Relaxed point defects in Cs2Sb2TeS3 (P-1)

Each is one defect in a periodic cell, named by the atoms that it adds and removes. Nearby atoms may have rearranged, and its site needn't be the most stable one. Unless it was free, the lattice is the bulk crystal's, which may come from another functional.

Sn in place of one Sb atom (Cs12S18Sb11SnTe6, charge -1), relaxed in r2SCAN+rVV10:
48
Lattice="2.4428 -0.9875 12.3376 6.0823 10.3907 5.6403 -8.6778 10.6611 -0.527" pbc="T T T"
S -4.549 7.649 1.315
Cs -7.396 9.614 1.412
S -0.737 1.806 1.594
Sb 1.14 3.306 1.64
Cs -4.24 11.243 3.79
S -2.27 8.419 4.015
Sb -0.149 12.235 3.981
Sb -4.186 6.927 4.06
S 1.596 2.571 4.258
Te -1.992 14.309 4.328
Sb -0.495 1.377 4.525
Cs 0.357 6.141 4.455
S -6.066 8.376 4.585
S 3.034 8.489 4.662
Te -3.498 16.912 6.492
S 0.133 12.121 6.621
Te -3.808 6.157 6.921
Cs 2.707 14.557 6.868
Sb 3.409 8.383 7.233
Sn -5.622 8.39 7.318
S -3.654 12.134 7.254
Sb -1.745 13.597 7.271
Cs 2.326 3.749 7.429
Cs -1.712 9.256 7.543
S 1.229 7.376 7.58
Cs 1.492 10.814 9.839
S -1.331 12.835 9.909
Cs -2.545 16.393 10.13
Sb 1.717 6.602 10.173
Sb -3.45 11.701 10.167
S 3.57 8.121 10.281
Cs -2.836 5.554 10.499
Te 3.709 13.828 10.482
S -0.241 7.946 10.803
Te 3.334 3.08 11.026
S -3.17 11.573 12.802
S 5.85 11.681 12.778
Cs -0.559 14.015 13.042
Te 1.902 5.755 13.129
S -1.733 17.566 13.28
S 2.052 11.653 13.402
Sb 3.942 13.142 13.398
Sb -0.002 7.794 13.477
Cs 4.061 8.818 13.747
Sb -1.253 16.815 15.717
S 4.421 12.353 16.043
S 0.626 18.276 15.952
Cs 7.273 10.374 16.076

Sn in place of one Sb atom (Cs12S18Sb11SnTe6, charge +1), loosely relaxed in r2SCAN+rVV10:
48
Lattice="2.4428 -0.9875 12.3376 6.0823 10.3907 5.6403 -8.6778 10.6611 -0.527" pbc="T T T"
S -4.545 7.719 1.464
Cs -7.451 9.649 1.464
S -0.75 1.811 1.585
Sb 1.143 3.294 1.662
Cs -4.283 11.169 3.744
Sb -4.055 6.891 4.007
Sb -0.198 12.192 4.017
S -2.197 8.405 4.055
S 1.573 2.508 4.234
Te -2.108 14.251 4.234
Cs 0.513 6.14 4.398
S 2.899 8.889 4.7
Te -3.623 16.886 5.955
S 0.043 12.189 6.622
Cs 2.712 14.527 6.87
Te -3.737 6.191 6.998
S -3.811 11.956 7.195
Sb -1.964 13.492 7.222
Cs 2.296 3.699 7.41
Sb 3.297 8.367 7.357
S 1.173 7.305 7.563
Cs -1.643 9.294 7.612
S -1.387 12.722 9.781
Cs 1.548 10.786 9.913
S 3.585 7.807 10.102
Sb 5.494 11.847 10.133
Cs -2.441 16.207 10.073
Sb 1.585 6.428 10.219
Sb -3.537 11.678 10.198
Cs 1.187 0.298 10.332
S 0.032 18.616 10.358
Te 3.674 13.934 10.479
Cs -2.949 5.558 10.642
S -0.251 7.933 10.867
Te 3.375 3.175 11.043
S -3.186 11.549 12.792
S 5.851 11.718 12.769
Cs -0.38 13.747 12.909
Sb 0.42 18.548 12.928
Te 1.897 5.786 13.13
S 2.112 11.432 13.376
Sb 3.889 13.05 13.449
Sb 0.036 7.853 13.502
S -1.558 17.072 13.549
Cs 4.261 8.738 13.623
S 0.789 18.633 15.901
Sn -1.265 17.476 15.982
S 4.328 12.4 16.066

Sn in place of one Sb atom (Cs12S18Sb11SnTe6, atomic moments summing to 0.6 μB), relaxed in r2SCAN+rVV10:
48
Lattice="2.4428 -0.9875 12.3376 6.0823 10.3907 5.6403 -8.6778 10.6611 -0.527" pbc="T T T"
S -4.524 7.747 1.379
Cs -7.432 9.653 1.368
S -0.75 1.831 1.608
Sb 1.144 3.313 1.648
Cs -4.238 11.233 3.736
Sb -4.091 6.955 3.98
S -2.206 8.453 4.042
Sb -0.233 12.241 4.015
S 1.581 2.547 4.26
Te -2.085 14.33 4.333
Cs 0.421 6.12 4.424
Sb -0.55 1.439 4.529
S -6.02 8.328 4.64
S 2.968 8.591 4.668
Te -3.509 16.922 6.327
S 0.074 12.125 6.627
Te -3.827 6.18 6.936
Cs 2.68 14.542 6.881
Sb 3.321 8.391 7.197
S -3.739 11.981 7.247
Sb -1.866 13.487 7.309
Cs 2.335 3.693 7.422
S 1.215 7.278 7.579
Cs -1.649 9.231 7.599
Cs 1.567 10.779 9.892
S -1.355 12.708 9.862
Cs -2.487 16.311 10.042
Sb 1.711 6.508 10.189
S 3.602 7.98 10.237
Sb -3.506 11.636 10.202
Te 3.681 13.907 10.498
Cs -2.876 5.561 10.57
S -0.216 7.916 10.826
Te 3.356 3.082 11.031
S -3.176 11.557 12.813
S 5.823 11.709 12.802
Cs -0.537 13.93 13.002
Sb 0.406 18.625 12.963
Te 1.898 5.725 13.144
S -1.699 17.414 13.245
S 2.029 11.595 13.401
Sb 0.072 7.826 13.456
Sb 3.895 13.108 13.451
Cs 4.087 8.802 13.726
Sn -1.254 16.928 15.822
S 0.703 18.385 15.776
Cs 7.229 10.458 16.072
S 4.342 12.359 16.067
